Relaxed crystal structures

SiPS (Pnna), relaxed in HSE06+D3:
{"group": "Pnna", "cell": {"a": 4.676, "b": 9.306, "c": 10.981}, "sites": [["Si", "4c", 0.25, 0, 0.2355], ["Si", "4d", 0.8042, 0.25, 0.25], ["P", "8e", 0.5834, 0.0852, 0.3671], ["S", "8e", 0.0708, 0.1535, 0.115]]}

Be2P2Se6 (P-1), relaxed in HSE06+D3:
{"group": "P-1", "cell": {"a": 6.132, "b": 6.172, "c": 6.654, "alpha": 96.73, "beta": 71.34, "gamma": 120.19}, "sites": [["Be", "2i", 0.5537, 0.3169, 0.3515], ["P", "2i", 0.9585, 0.0146, 0.1772], ["Se", "2i", 0.2657, -0.0194, 0.239], ["Se", "2i", 0.9567, 0.3649, 0.2448], ["Se", "2i", 0.5596, 0.672, 0.2859]]}

Zn2P2Se3S3 (R-3), relaxed in r2SCAN+rVV10:
{"group": "R-3", "cell": {"a": 6.117, "c": 39.283}, "sites": [["Zn", "6c", 0, 0, 0.0877], ["Zn", "6c", 0, 0, 0.4205], ["P", "6c", 0, 0, 0.7228], ["P", "6c", 0, 0, 0.779], ["Se", "18f", 0.6679, 0.9876, 0.0428], ["S", "18f", 0.6651, 0.6548, 0.1259]]}

Zn2P2SeS5 (C2/m), relaxed in HSE06+D3:
{"group": "C2/m", "cell": {"a": 5.973, "b": 10.265, "c": 13.317, "beta": 107.31}, "sites": [["Zn", "8j", -0.0042, 0.3314, 0.245], ["P", "4i", 0.0649, 0, 0.3342], ["P", "4i", 0.9431, 0, 0.1626], ["Se", "4i", 0.7444, 0, 0.3796], ["S", "8j", 0.2497, 0.1666, 0.3721], ["S", "4i", 0.2436, 0, 0.1221], ["S", "8j", 0.7519, 0.1647, 0.122]]}

Zn2P2SeS5 (P21/m), relaxed in HSE06+D3:
{"group": "P2_1/m", "cell": {"a": 5.973, "b": 10.263, "c": 6.668, "beta": 107.39}, "sites": [["Zn", "4f", 0.752, 0.5812, 1.0058], ["P", "2e", 0.8154, 0.25, 0.1748], ["P", "2e", 0.6935, 0.25, 0.8321], ["Se", "2e", 0.4949, 0.25, 0.2645], ["S", "4f", 0.0025, 0.4162, 0.2523], ["S", "2e", 0.994, 0.25, 0.7505], ["S", "4f", 0.5044, 0.4152, 0.7522]]}

Zn2P2SeS5 (P-1), relaxed in HSE06+D3:
{"group": "P-1", "cell": {"a": 5.978, "b": 10.265, "c": 7.152, "alpha": 118.16, "beta": 89.64, "gamma": 90.1}, "sites": [["Zn", "2i", 0.7491, 0.5844, 0.0049], ["Zn", "2i", 0.7489, 0.9215, 0.0115], ["P", "2i", 0.7556, 0.3067, 0.1733], ["P", "2i", 0.7507, 0.1932, 0.8275], ["Se", "2i", 0.4053, 0.3355, 0.2663], ["S", "2i", 0.9164, 0.4988, 0.2506], ["S", "2i", 0.9188, 0.1675, 0.252], ["S", "2i", 0.0781, 0.1669, 0.7439], ["S", "2i", 0.5872, 0.3322, 0.7489], ["S", "2i", 0.5902, 0.0011, 0.7479]]}

Zn2P2SeS5 (P-1), relaxed in HSE06+D3:
{"group": "P-1", "cell": {"a": 5.937, "b": 10.342, "c": 6.638, "alpha": 104.61, "beta": 99.05, "gamma": 90.42}, "sites": [["Zn", "2i", 0.7502, 0.0849, 0.9949], ["Zn", "2i", 0.7512, 0.4171, 0.0002], ["P", "2i", 0.2141, 0.2273, 0.8251], ["P", "2i", 0.2789, 0.2799, 0.1693], ["Se", "2i", 0.3679, 0.0363, 0.73], ["S", "2i", 0.1293, 0.4561, 0.2514], ["S", "2i", 0.369, 0.3787, 0.7492], ["S", "2i", 0.123, 0.1289, 0.2465], ["S", "2i", 0.8703, 0.2136, 0.7484], ["S", "2i", 0.6216, 0.2924, 0.25]]}
